Relaxed surfaces of Pd5SnSe2 (I4/mmm)

Miller indices refer to the conventional cell with roughly a = 4.0 Å, c = 18.8 Å. A slab's termination, or an adsorbate's site, needn't be the most stable one. Unless it was free, the lattice is the bulk crystal's, which may come from another functional.

A (001) slab (5 Pd, 2 Se and 1 Sn atoms), relaxed in RPBE:
8
Lattice="3.9735 0 0 0 3.9735 0 0 0 21.4503" pbc="T T F"
Se 0 0 7.084
Pd 1.987 0 8.631
Pd 0 1.987 8.631
Pd 0 0 10.725
Sn 1.987 1.987 10.725
Pd 1.987 0 12.82
Pd 0 1.987 12.82
Se 0 0 14.366

A (001) slab with H added as an adsorbate (1 H, 20 Pd, 8 Se and 4 Sn atoms), relaxed in RPBE with the first 20 atoms held:
33
Lattice="7.9469 0 0 0 7.9469 0 0 0 21.4503" pbc="T T F"
Se 0 0 5.834
Se 3.973 0 5.834
Se 0 3.973 5.834
Se 3.973 3.973 5.834
Pd 1.987 0 7.381
Pd 5.96 0 7.381
Pd 0 1.987 7.381
Pd 3.973 1.987 7.381
Pd 1.987 3.973 7.381
Pd 5.96 3.973 7.381
Pd 0 5.96 7.381
Pd 3.973 5.96 7.381
Pd 0 0 9.475
Pd 3.973 0 9.475
Sn 1.987 1.987 9.475
Sn 5.96 1.987 9.475
Pd 0 3.973 9.475
Pd 3.973 3.973 9.475
Sn 1.987 5.96 9.475
Sn 5.96 5.96 9.475
Pd 5.965 4.038 11.546
Pd 3.886 5.96 11.53
Pd 5.965 7.882 11.546
Pd 7.862 1.987 11.59
Pd 0.109 5.96 11.565
Pd 1.998 0.131 11.668
Pd 4.064 1.987 11.707
Pd 1.998 3.842 11.668
H 2.296 1.987 12.025
Se 7.901 4 13.139
Se 7.901 7.921 13.139
Se 4.045 4.069 13.163
Se 4.045 7.852 13.163

A (001) slab with H added as an adsorbate (1 H, 20 Pd, 8 Se and 4 Sn atoms), relaxed in RPBE with the first 20 atoms held:
33
Lattice="7.9469 0 0 0 7.9469 0 0 0 21.4503" pbc="T T F"
Se 0 0 5.834
Se 3.973 0 5.834
Se 0 3.973 5.834
Se 3.973 3.973 5.834
Pd 1.987 0 7.381
Pd 5.96 0 7.381
Pd 0 1.987 7.381
Pd 3.973 1.987 7.381
Pd 1.987 3.973 7.381
Pd 5.96 3.973 7.381
Pd 0 5.96 7.381
Pd 3.973 5.96 7.381
Pd 0 0 9.475
Pd 3.973 0 9.475
Sn 1.987 1.987 9.475
Sn 5.96 1.987 9.475
Pd 0 3.973 9.475
Pd 3.973 3.973 9.475
Sn 1.987 5.96 9.475
Sn 5.96 5.96 9.475
Pd 0 5.949 11.439
Pd 0 2.01 11.461
Pd 3.973 1.977 11.561
Pd 1.998 3.977 11.575
Pd 5.949 3.977 11.575
Pd 3.973 5.971 11.559
Pd 1.922 7.945 11.674
Pd 6.025 7.945 11.674
Se 3.973 0 13.1
Se 0 4.021 13.079
Se 3.973 3.975 13.114
Se 0 7.85 13.425
H 0 1.386 13.727

A (001) slab with CO added as an adsorbate (1 C, 1 O, 20 Pd, 8 Se and 4 Sn atoms), relaxed in RPBE with the first 20 atoms held:
34
Lattice="7.9469 0 0 0 7.9469 0 0 0 21.4503" pbc="T T F"
Se 0 0 5.834
Se 3.973 0 5.834
Se 0 3.973 5.834
Se 3.973 3.973 5.834
Pd 1.987 0 7.381
Pd 5.96 0 7.381
Pd 0 1.987 7.381
Pd 3.973 1.987 7.381
Pd 1.987 3.973 7.381
Pd 5.96 3.973 7.381
Pd 0 5.96 7.381
Pd 3.973 5.96 7.381
Pd 0 0 9.475
Pd 3.973 0 9.475
Sn 1.987 1.987 9.475
Sn 5.96 1.987 9.475
Pd 0 3.973 9.475
Pd 3.973 3.973 9.475
Sn 1.987 5.96 9.475
Sn 5.96 5.96 9.475
Pd 1.987 0 11.566
Pd 5.96 0 11.565
Pd 0 1.987 11.566
Pd 3.973 1.987 11.566
Pd 1.987 3.973 11.566
Pd 5.96 3.973 11.566
Pd 0 5.96 11.566
Pd 3.974 5.96 11.566
Se 3.974 -0.001 13.107
Se 0 3.973 13.108
Se 3.973 3.973 13.108
Se -0.001 7.946 13.107
O 1.813 2.216 16.788
C 1.975 1.13 17.094

A (001) slab with C added as an adsorbate (1 C, 20 Pd, 8 Se and 4 Sn atoms), relaxed in RPBE with the first 20 atoms held:
33
Lattice="7.9469 0 0 0 7.9469 0 0 0 21.4503" pbc="T T F"
Se 0 0 5.834
Se 3.973 0 5.834
Se 0 3.973 5.834
Se 3.973 3.973 5.834
Pd 1.987 0 7.381
Pd 5.96 0 7.381
Pd 0 1.987 7.381
Pd 3.973 1.987 7.381
Pd 1.987 3.973 7.381
Pd 5.96 3.973 7.381
Pd 0 5.96 7.381
Pd 3.973 5.96 7.381
Pd 0 0 9.475
Pd 3.973 0 9.475
Sn 1.987 1.987 9.475
Sn 5.96 1.987 9.475
Pd 0 3.973 9.475
Pd 3.973 3.973 9.475
Sn 1.987 5.96 9.475
Sn 5.96 5.96 9.475
Pd 1.924 0.001 11.606
Pd 6.022 0.001 11.596
Pd 0.001 1.924 11.606
Pd 3.971 1.973 11.565
Pd 1.973 3.971 11.565
Pd 5.973 3.971 11.564
Pd 0.001 6.022 11.596
Pd 3.971 5.973 11.564
C 0 0 12.613
Se 3.974 3.974 13.113
Se 7.945 3.978 13.09
Se 3.978 7.945 13.09
Se 7.937 7.937 14.402

A (001) slab (20 Pd, 8 Se and 4 Sn atoms), relaxed in RPBE with the first 20 atoms held:
32
Lattice="7.9469 0 0 0 7.9469 0 0 0 21.4503" pbc="T T F"
Se 0 0 5.834
Se 3.973 0 5.834
Se 0 3.973 5.834
Se 3.973 3.973 5.834
Pd 1.987 0 7.381
Pd 5.96 0 7.381
Pd 0 1.987 7.381
Pd 3.973 1.987 7.381
Pd 1.987 3.973 7.381
Pd 5.96 3.973 7.381
Pd 0 5.96 7.381
Pd 3.973 5.96 7.381
Pd 0 0 9.475
Pd 3.973 0 9.475
Sn 1.987 1.987 9.475
Sn 5.96 1.987 9.475
Pd 0 3.973 9.475
Pd 3.973 3.973 9.475
Sn 1.987 5.96 9.475
Sn 5.96 5.96 9.475
Pd 1.987 0 11.562
Pd 5.96 0 11.562
Pd 0 1.987 11.562
Pd 3.973 1.986 11.563
Pd 1.986 3.973 11.563
Pd 5.96 3.973 11.564
Pd 0 5.96 11.562
Pd 3.973 5.96 11.564
Se -0.001 -0.001 13.101
Se 3.974 0 13.105
Se 0 3.974 13.105
Se 3.973 3.973 13.105

A (001) slab with O added as an adsorbate (1 O, 20 Pd, 8 Se and 4 Sn atoms), relaxed in RPBE with the first 20 atoms held:
33
Lattice="7.9469 0 0 0 7.9469 0 0 0 21.4503" pbc="T T F"
Se 0 0 5.834
Se 3.973 0 5.834
Se 0 3.973 5.834
Se 3.973 3.973 5.834
Pd 1.987 0 7.381
Pd 5.96 0 7.381
Pd 0 1.987 7.381
Pd 3.973 1.987 7.381
Pd 1.987 3.973 7.381
Pd 5.96 3.973 7.381
Pd 0 5.96 7.381
Pd 3.973 5.96 7.381
Pd 0 0 9.475
Pd 3.973 0 9.475
Sn 1.987 1.987 9.475
Sn 5.96 1.987 9.475
Pd 0 3.973 9.475
Pd 3.973 3.973 9.475
Sn 1.987 5.96 9.475
Sn 5.96 5.96 9.475
Pd 2.003 -0.001 11.584
Pd 5.944 -0.001 11.584
Pd 0 2.002 11.585
Pd 3.973 1.987 11.578
Pd 1.988 3.973 11.578
Pd 5.959 3.973 11.578
Pd 0 5.943 11.582
Pd 3.973 5.959 11.578
Se 3.973 0 13.136
Se 0 3.973 13.136
Se 3.973 3.973 13.105
Se 0 7.942 13.081
O 0 7.922 14.749

A (001) slab with O added as an adsorbate (1 O, 10 Pd, 4 Se and 2 Sn atoms), relaxed in RPBE with the first 10 atoms held:
17
Lattice="3.9735 3.9735 0 -3.9735 3.9735 0 0 0 21.4503" pbc="T T F"
Se 0 0 5.834
Se 0 3.973 5.834
Pd 0 1.987 7.381
Pd -1.987 3.973 7.381
Pd 1.987 3.973 7.381
Pd 0 5.96 7.381
Pd 0 0 9.475
Sn -1.987 1.987 9.475
Sn 1.987 1.987 9.475
Pd 0 3.973 9.475
Pd 0 1.996 11.602
Pd -1.978 3.974 11.602
Pd 1.979 3.973 11.596
Pd 0 5.952 11.596
Se 0.004 3.978 13.142
Se 3.969 3.969 13.133
O 3.961 3.961 14.796

A (001) slab with CO added as an adsorbate (1 C, 1 O, 10 Pd, 4 Se and 2 Sn atoms), relaxed in RPBE with the first 10 atoms held:
18
Lattice="3.9735 3.9735 0 -3.9735 3.9735 0 0 0 21.4503" pbc="T T F"
Se 0 0 5.834
Se 0 3.973 5.834
Pd 0 1.987 7.381
Pd -1.987 3.973 7.381
Pd 1.987 3.973 7.381
Pd 0 5.96 7.381
Pd 0 0 9.475
Sn -1.987 1.987 9.475
Sn 1.987 1.987 9.475
Pd 0 3.973 9.475
Pd 0.002 1.986 11.57
Pd -1.987 3.971 11.57
Pd 1.987 3.975 11.57
Pd -0.002 5.96 11.57
Se 0.001 3.972 13.115
Se 3.973 3.973 13.114
O 2.241 2.348 16.965
C -1.734 5.2 17.17

A (001) slab with OH added as an adsorbate (1 H, 1 O, 10 Pd, 4 Se and 2 Sn atoms), relaxed in RPBE with the first 10 atoms held:
18
Lattice="3.9735 3.9735 0 -3.9735 3.9735 0 0 0 21.4503" pbc="T T F"
Se 0 0 5.834
Se 0 3.973 5.834
Pd 0 1.987 7.381
Pd -1.987 3.973 7.381
Pd 1.987 3.973 7.381
Pd 0 5.96 7.381
Pd 0 0 9.475
Sn -1.987 1.987 9.475
Sn 1.987 1.987 9.475
Pd 0 3.973 9.475
Pd -0.007 5.989 11.456
Pd 0.007 2.02 11.599
Pd -2.013 4.006 11.628
Pd 2.014 4.02 11.626
Se 0.001 4.082 13.084
Se 0.008 0.104 13.27
H 0.066 2.049 14.674
O 0.056 1.096 14.895

A (001) slab with OH added as an adsorbate (1 H, 1 O, 10 Pd, 4 Se and 2 Sn atoms), relaxed in RPBE with the first 10 atoms held:
18
Lattice="3.9735 3.9735 0 -3.9735 3.9735 0 0 0 21.4503" pbc="T T F"
Se 0 0 5.834
Se 0 3.973 5.834
Pd 0 1.987 7.381
Pd -1.987 3.973 7.381
Pd 1.987 3.973 7.381
Pd 0 5.96 7.381
Pd 0 0 9.475
Sn -1.987 1.987 9.475
Sn 1.987 1.987 9.475
Pd 0 3.973 9.475
Pd -1.987 3.956 11.541
Pd 0.012 1.979 11.615
Pd 1.987 3.983 11.554
Pd -0.012 5.953 11.615
Se -3.944 3.953 13.151
Se -0.029 3.953 13.151
O -1.987 3.461 14.501
H -1.987 4.098 15.244

A (001) slab with S added as an adsorbate (20 Pd, 1 S, 8 Se and 4 Sn atoms), relaxed in RPBE with the first 20 atoms held:
33
Lattice="7.9469 0 0 0 7.9469 0 0 0 21.4503" pbc="T T F"
Se 0 0 5.834
Se 3.973 0 5.834
Se 0 3.973 5.834
Se 3.973 3.973 5.834
Pd 1.987 0 7.381
Pd 5.96 0 7.381
Pd 0 1.987 7.381
Pd 3.973 1.987 7.381
Pd 1.987 3.973 7.381
Pd 5.96 3.973 7.381
Pd 0 5.96 7.381
Pd 3.973 5.96 7.381
Pd 0 0 9.475
Pd 3.973 0 9.475
Sn 1.987 1.987 9.475
Sn 5.96 1.987 9.475
Pd 0 3.973 9.475
Pd 3.973 3.973 9.475
Sn 1.987 5.96 9.475
Sn 5.96 5.96 9.475
Pd 1.995 0 11.575
Pd 5.952 0 11.574
Pd 0 1.995 11.575
Pd 3.974 1.99 11.579
Pd 1.99 3.974 11.579
Pd 5.957 3.974 11.579
Pd 0 5.952 11.574
Pd 3.974 5.957 11.579
Se 3.974 0 13.114
Se 0 3.974 13.114
Se 3.974 3.974 13.11
Se 0 0 13.155
S 7.937 7.937 15.266

A (001) slab with S added as an adsorbate (20 Pd, 1 S, 8 Se and 4 Sn atoms), relaxed in RPBE with the first 20 atoms held:
33
Lattice="7.9469 0 0 0 7.9469 0 0 0 21.4503" pbc="T T F"
Se 0 0 5.834
Se 3.973 0 5.834
Se 0 3.973 5.834
Se 3.973 3.973 5.834
Pd 1.987 0 7.381
Pd 5.96 0 7.381
Pd 0 1.987 7.381
Pd 3.973 1.987 7.381
Pd 1.987 3.973 7.381
Pd 5.96 3.973 7.381
Pd 0 5.96 7.381
Pd 3.973 5.96 7.381
Pd 0 0 9.475
Pd 3.973 0 9.475
Sn 1.987 1.987 9.475
Sn 5.96 1.987 9.475
Pd 0 3.973 9.475
Pd 3.973 3.973 9.475
Sn 1.987 5.96 9.475
Sn 5.96 5.96 9.475
Pd 0 1.987 11.462
Pd 0 5.96 11.472
Pd 3.973 1.987 11.559
Pd 1.963 3.997 11.617
Pd 5.984 3.997 11.617
Pd 3.973 5.96 11.578
Pd 1.963 7.924 11.617
Pd 5.984 7.924 11.617
Se 3.973 3.984 13.104
Se 3.973 7.936 13.104
Se 0 0.082 13.233
Se 0 3.892 13.233
S 0 1.987 14.649

A (001) slab with N added as an adsorbate (1 N, 10 Pd, 4 Se and 2 Sn atoms), relaxed in RPBE with the first 10 atoms held:
17
Lattice="3.9735 3.9735 0 -3.9735 3.9735 0 0 0 21.4503" pbc="T T F"
Se 0 0 5.834
Se 0 3.973 5.834
Pd 0 1.987 7.381
Pd -1.987 3.973 7.381
Pd 1.987 3.973 7.381
Pd 0 5.96 7.381
Pd 0 0 9.475
Sn -1.987 1.987 9.475
Sn 1.987 1.987 9.475
Pd 0 3.973 9.475
Pd 0 1.98 11.583
Pd -1.993 3.973 11.583
Pd 1.993 3.973 11.584
Pd 0 5.967 11.584
Se -0.001 3.973 13.096
Se 0 0 13.263
N 3.973 3.973 14.923

A (001) slab with N added as an adsorbate (1 N, 10 Pd, 4 Se and 2 Sn atoms), relaxed in RPBE with the first 10 atoms held:
17
Lattice="3.9735 3.9735 0 -3.9735 3.9735 0 0 0 21.4503" pbc="T T F"
Se 0 0 5.834
Se 0 3.973 5.834
Pd 0 1.987 7.381
Pd -1.987 3.973 7.381
Pd 1.987 3.973 7.381
Pd 0 5.96 7.381
Pd 0 0 9.475
Sn -1.987 1.987 9.475
Sn 1.987 1.987 9.475
Pd 0 3.973 9.475
Pd 0 1.987 11.371
Pd 0 5.96 11.465
Pd -1.987 3.973 11.743
Pd 1.987 3.973 11.743
Se 0 0.34 13.344
Se 0 3.633 13.344
N 0 1.987 14.255

A (001) slab with OH added as an adsorbate (1 H, 1 O, 20 Pd, 8 Se and 4 Sn atoms), relaxed in RPBE with the first 20 atoms held:
34
Lattice="7.9469 0 0 0 7.9469 0 0 0 21.4503" pbc="T T F"
Se 0 0 5.834
Se 3.973 0 5.834
Se 0 3.973 5.834
Se 3.973 3.973 5.834
Pd 1.987 0 7.381
Pd 5.96 0 7.381
Pd 0 1.987 7.381
Pd 3.973 1.987 7.381
Pd 1.987 3.973 7.381
Pd 5.96 3.973 7.381
Pd 0 5.96 7.381
Pd 3.973 5.96 7.381
Pd 0 0 9.475
Pd 3.973 0 9.475
Sn 1.987 1.987 9.475
Sn 5.96 1.987 9.475
Pd 0 3.973 9.475
Pd 3.973 3.973 9.475
Sn 1.987 5.96 9.475
Sn 5.96 5.96 9.475
Pd 0.002 5.987 11.538
Pd 5.987 7.945 11.534
Pd 1.987 0.001 11.6
Pd 3.998 1.998 11.56
Pd 7.945 1.986 11.604
Pd 1.999 3.993 11.56
Pd 5.97 4 11.584
Pd 3.998 5.968 11.583
Se 4.026 0.013 13.09
Se 0.014 4.023 13.091
Se 3.97 3.969 13.116
Se 0.122 0.118 13.274
O 1.1 1.074 14.697
H 0.717 0.697 15.511

A (001) slab with OH added as an adsorbate (1 H, 1 O, 20 Pd, 8 Se and 4 Sn atoms), relaxed in RPBE with the first 20 atoms held:
34
Lattice="7.9469 0 0 0 7.9469 0 0 0 21.4503" pbc="T T F"
Se 0 0 5.834
Se 3.973 0 5.834
Se 0 3.973 5.834
Se 3.973 3.973 5.834
Pd 1.987 0 7.381
Pd 5.96 0 7.381
Pd 0 1.987 7.381
Pd 3.973 1.987 7.381
Pd 1.987 3.973 7.381
Pd 5.96 3.973 7.381
Pd 0 5.96 7.381
Pd 3.973 5.96 7.381
Pd 0 0 9.475
Pd 3.973 0 9.475
Sn 1.987 1.987 9.475
Sn 5.96 1.987 9.475
Pd 0 3.973 9.475
Pd 3.973 3.973 9.475
Sn 1.987 5.96 9.475
Sn 5.96 5.96 9.475
Pd 1.956 0.003 11.53
Pd 7.945 5.99 11.523
Pd 5.962 0.001 11.611
Pd 3.954 1.998 11.563
Pd 7.946 1.987 11.61
Pd 1.979 3.999 11.577
Pd 5.95 3.995 11.565
Pd 3.949 5.969 11.578
Se 3.907 0.006 13.091
Se 3.974 3.973 13.119
Se 7.943 4.044 13.091
Se 7.808 0.141 13.307
H 6.336 1.686 14.408
O 6.945 1.023 14.785
